Relaxed structures: Fm-3m ThN(100) on Fm-3m Cu(111)

5 cells of ThN(100) on 12 of Cu(111), with [001] along [10-1]; the film is strained by +1.7% and −2.2% in the plane and +0.5% along its normal. The learned potential PET-MAD placed the film on the substrate, for up to three pairs of terminations. DFT then relaxed up to 6 Å on each side of the interface, with the rest of the substrate held and the rest of the film rigid, and the same atoms of each slab alone.

The interface (72 Cu, 25 N and 25 Th atoms), relaxed in r2SCAN+rVV10:
122
Lattice="5.0479 0 0 -2.5239 13.1148 0 0 0 38.4" pbc="T T F"
Cu 1.262 0.724 7.647
Cu 3.787 0.724 7.647
Cu 0.001 2.909 7.647
Cu 2.524 2.909 7.647
Cu 1.262 5.095 7.647
Cu 3.787 5.095 7.647
Cu 0.001 7.281 7.647
Cu 2.524 7.281 7.647
Cu -1.261 9.467 7.647
Cu 1.262 9.467 7.647
Cu 0.001 11.653 7.647
Cu 2.524 11.653 7.647
Cu 0 1.452 9.675
Cu 2.524 1.452 9.675
Cu 1.262 3.638 9.675
Cu 3.786 3.638 9.675
Cu 0 5.823 9.675
Cu 2.524 5.823 9.675
Cu -1.262 8.009 9.675
Cu 1.262 8.009 9.675
Cu 0 10.195 9.675
Cu 2.524 10.195 9.675
Cu -1.262 12.381 9.675
Cu 1.262 12.381 9.675
Cu 0.005 0.002 11.707
Cu 2.529 0.002 11.707
Cu 1.267 2.188 11.707
Cu 3.791 2.188 11.707
Cu 0.005 4.374 11.707
Cu 2.529 4.374 11.707
Cu -1.257 6.559 11.707
Cu 1.267 6.559 11.707
Cu 0.005 8.745 11.707
Cu 2.529 8.745 11.707
Cu -1.257 10.931 11.707
Cu 1.267 10.931 11.707
Cu 1.263 0.732 13.752
Cu 3.786 0.74 13.756
Cu 0.005 2.923 13.752
Cu 2.521 2.922 13.754
Cu 1.262 5.1 13.761
Cu 3.786 5.118 13.754
Cu 0.006 7.294 13.756
Cu 2.52 7.292 13.757
Cu -1.261 9.482 13.753
Cu 1.263 9.475 13.763
Cu 0.002 11.663 13.753
Cu 2.524 11.663 13.753
Cu 0.011 1.452 15.794
Cu 2.511 1.45 15.798
Cu 1.262 3.616 15.827
Cu 3.784 3.654 15.769
Cu 0.016 5.825 15.802
Cu 2.505 5.822 15.808
Cu -1.263 8.021 15.777
Cu 1.262 7.995 15.827
Cu 0.003 10.195 15.801
Cu 2.521 10.194 15.803
Cu -1.262 12.376 15.796
Cu 1.261 12.382 15.79
Cu 2.532 0.001 17.85
Cu 5.046 0.003 17.842
Cu 3.791 2.196 17.769
Cu -0.008 4.366 17.849
Cu -1.259 6.541 17.772
Cu -0.005 8.723 17.849
Cu -1.258 10.91 17.85
Cu 2.539 4.365 17.867
Cu 2.534 8.723 17.859
Cu 1.267 10.927 17.861
Cu 1.265 2.175 17.991
Cu 1.264 6.547 18.013
Th 3.722 1.694 20.601
Th 1.2 4.322 20.624
Th -1.325 6.94 20.607
Th 1.198 9.546 20.604
Th -1.324 12.199 20.6
N 1.208 1.685 21.015
N 3.715 4.325 21.044
N 1.203 6.945 21.014
N -1.324 9.519 21.038
N 1.193 12.239 21.035
N 3.723 1.694 23.165
N 1.199 4.32 23.163
N -1.324 6.944 23.168
N 1.199 9.558 23.153
N -1.325 12.194 23.153
Th 1.199 1.696 23.365
Th 3.723 4.318 23.373
Th 1.199 6.942 23.368
Th -1.325 9.568 23.366
Th 1.199 12.185 23.365
N 1.2 1.696 25.938
Th 3.724 1.696 25.938
Th 1.2 4.319 25.938
N 3.724 4.319 25.938
Th -1.324 6.941 25.938
N 1.2 6.941 25.938
N -1.324 9.564 25.938
Th 1.2 9.564 25.938
Th -1.324 12.187 25.938
N 1.2 12.187 25.938
Th 1.202 1.692 28.448
Th 3.726 4.315 28.448
Th 1.202 6.938 28.448
Th -1.322 9.561 28.448
Th 1.202 12.184 28.448
N 3.725 1.694 28.591
N 1.202 4.317 28.591
N -1.322 6.94 28.591
N 1.202 9.563 28.591
N -1.322 12.186 28.591
N 1.201 1.698 30.901
N 3.725 4.321 30.901
N 1.201 6.944 30.901
N -1.323 9.567 30.901
N 1.201 12.19 30.901
Th 3.728 1.69 30.977
Th 1.204 4.313 30.977
Th -1.32 6.936 30.977
Th 1.204 9.559 30.977
Th -1.32 12.181 30.977

The strained slab of Fm-3m ThN(100) alone (25 N and 25 Th atoms), relaxed in r2SCAN+rVV10:
50
Lattice="5.0479 0 0 -2.5239 13.1148 0 0 0 24" pbc="T T F"
N 1.203 1.713 6.892
Th 3.727 1.7 6.913
Th 1.203 4.323 6.913
N 3.728 4.336 6.892
Th -1.321 6.947 6.913
N 1.204 6.959 6.892
N -1.32 9.582 6.891
Th 1.203 9.569 6.913
Th -1.321 12.192 6.913
N 1.204 12.205 6.892
N 1.204 4.326 9.35
N 3.728 1.703 9.35
N -1.32 6.949 9.35
N 1.203 9.572 9.351
N -1.32 12.195 9.351
Th 1.204 1.703 9.465
Th 3.727 4.326 9.465
Th 1.203 6.949 9.465
Th -1.32 9.572 9.465
Th 1.203 12.195 9.465
N 1.204 1.703 12
Th 3.728 1.703 12
Th 1.204 4.326 12
N 3.728 4.326 12
Th -1.32 6.949 12
N 1.204 6.949 12
N -1.32 9.572 12
Th 1.204 9.572 12
Th -1.32 12.195 12
N 1.204 12.195 12
Th 1.206 1.7 14.509
Th 3.73 4.323 14.509
Th 1.206 6.946 14.509
Th -1.318 9.569 14.509
Th 1.206 12.191 14.509
N 3.73 1.702 14.653
N 1.206 4.325 14.653
N -1.318 6.948 14.653
N 1.206 9.57 14.653
N -1.318 12.193 14.653
N 1.206 1.706 16.963
Th 3.732 1.697 17.038
Th 1.208 4.32 17.038
N 3.729 4.328 16.963
Th -1.316 6.943 17.038
N 1.205 6.952 16.963
N -1.319 9.574 16.963
Th 1.208 9.566 17.038
Th -1.316 12.189 17.038
N 1.206 12.197 16.963
